Relaxed structures: P63/mmc AuSn(0001) on Fd-3m C(111)

1 cell of AuSn(0001) on 3 of C(111), with [2-1-10] along [1-21]; the film is strained by +0.6% and +0.6% in the plane and −0.1% along its normal. The learned potential PET-MAD placed the film on the substrate, for up to three pairs of terminations. DFT then relaxed up to 6 Å on each side of the interface, with the rest of the substrate held and the rest of the film rigid, and the same atoms of each slab alone.

The interface (5 Au, 42 C, 3 H and 5 Sn atoms), relaxed in r2SCAN+rVV10:
55
Lattice="0 4.3586 0 -3.7747 -2.1793 0 0 0 43.2" pbc="T T F"
H -3.773 0.726 7.359
H -1.257 0.726 7.359
H -2.515 2.905 7.359
C -3.774 0.726 8.459
C -1.258 0.726 8.459
C -2.516 2.905 8.459
C -3.774 -0.727 8.943
C -2.516 1.452 8.943
C -1.258 3.632 8.943
C -2.516 1.452 10.485
C 0 1.452 10.485
C -1.258 3.632 10.485
C -2.516 0 10.997
C -3.774 2.179 10.997
C -1.258 2.179 10.997
C -2.516 0 12.535
C 0 0 12.535
C -1.258 2.179 12.535
C -2.516 -1.453 13.048
C -1.258 0.726 13.048
C 0 2.906 13.048
C -2.516 -1.453 14.589
C -1.258 0.726 14.589
C 0 2.906 14.589
C -1.258 -0.726 15.103
C -2.516 1.453 15.103
C 0 1.453 15.103
C -1.258 -0.726 16.644
C -2.516 1.453 16.644
C 0 1.453 16.644
C -2.516 0 17.158
C 0 0 17.158
C -1.258 2.179 17.158
C -2.52 -0.003 18.706
C -3.772 2.178 18.706
C -1.26 2.182 18.706
C -2.518 -1.453 19.222
C -1.259 0.726 19.178
C -0.001 2.905 19.222
C -1.261 0.726 20.693
C -2.519 -1.454 20.85
C -0.003 2.905 20.876
C -1.261 -0.696 21.248
C -2.491 1.436 21.247
C -0.03 1.436 21.247
Sn -1.272 0.712 23.158
Au -0.006 2.881 24.556
Sn -2.495 2.917 25.99
Au -3.722 0.781 27.358
Sn -1.204 0.785 28.73
Au -3.72 0.785 30.125
Sn -2.46 -1.391 31.562
Au -3.718 0.791 32.911
Sn -1.211 0.783 34.55
Au -3.731 0.78 35.705

The strained slab of P63/mmc AuSn(0001) alone (5 Au and 5 Sn atoms), relaxed in r2SCAN+rVV10:
10
Lattice="0 4.3586 0 -3.7747 -2.1793 0 0 0 25.6" pbc="T T F"
Sn -1.269 0.687 6.651
Au -0.017 2.856 7.795
Sn -2.527 2.864 9.2
Au -3.765 0.715 10.639
Sn -1.25 0.708 12.024
Au -3.767 0.708 13.418
Sn -2.506 2.891 14.856
Au -3.765 0.714 16.205
Sn -1.258 0.706 17.844
Au -0.003 2.883 18.999

The interface (5 Au, 42 C, 3 H and 5 Sn atoms), relaxed in r2SCAN+rVV10:
55
Lattice="0 4.3586 0 -3.7747 -2.1793 0 0 0 43.2" pbc="T T F"
H -3.773 0.726 7.558
H -1.257 0.726 7.558
H -2.515 2.905 7.558
C -3.774 0.726 8.658
C -1.258 0.726 8.658
C -2.516 2.905 8.658
C -3.774 -0.727 9.142
C -2.516 1.452 9.142
C -1.258 3.632 9.142
C -2.516 1.452 10.684
C 0 1.452 10.684
C -1.258 3.632 10.684
C -2.516 0 11.196
C -3.774 2.179 11.196
C -1.258 2.179 11.196
C -2.516 0 12.734
C 0 0 12.734
C -1.258 2.179 12.734
C -2.516 -1.453 13.247
C -1.258 0.726 13.247
C 0 2.906 13.247
C -2.516 -1.453 14.788
C -1.258 0.726 14.788
C 0 2.906 14.788
C -1.258 -0.726 15.302
C -2.516 1.453 15.302
C 0 1.453 15.302
C -1.258 -0.726 16.843
C -2.516 1.453 16.843
C 0 1.453 16.843
C -2.516 0 17.357
C 0 0 17.357
C -1.258 2.179 17.357
C -2.514 -0.002 18.905
C 0 0.003 18.905
C -1.261 2.178 18.904
C -2.516 -1.453 19.424
C -1.259 0.727 19.425
C 0 2.905 19.368
C 0 2.904 20.871
C -1.257 0.725 21.078
C -2.516 2.905 21.08
C -3.772 -0.686 21.444
C -2.554 1.43 21.445
C -1.221 3.608 21.446
Au -3.753 0.727 23.308
Sn -1.243 0.732 24.449
Au -0.02 2.919 26.058
Sn -2.534 -1.443 27.418
Au -0.003 2.945 28.827
Sn -1.261 0.766 30.221
Au -0.005 2.947 31.623
Sn -2.521 -1.409 33.047
Au -0.003 2.952 34.489
Sn -1.261 0.772 35.651

The strained slab of P63/mmc AuSn(0001) alone (5 Au and 5 Sn atoms), relaxed in r2SCAN+rVV10:
10
Lattice="0 4.3586 0 -3.7747 -2.1793 0 0 0 25.6" pbc="T T F"
Au -0.465 2.102 6.717
Sn -1.683 -0.007 7.636
Au -3.673 0.906 9.355
Sn -2.474 -1.375 10.68
Au -0.005 2.901 12.14
Sn -1.263 0.721 13.534
Au -0.008 2.902 14.936
Sn -2.523 -1.454 16.36
Au -0.006 2.908 17.802
Sn -1.264 0.727 18.964
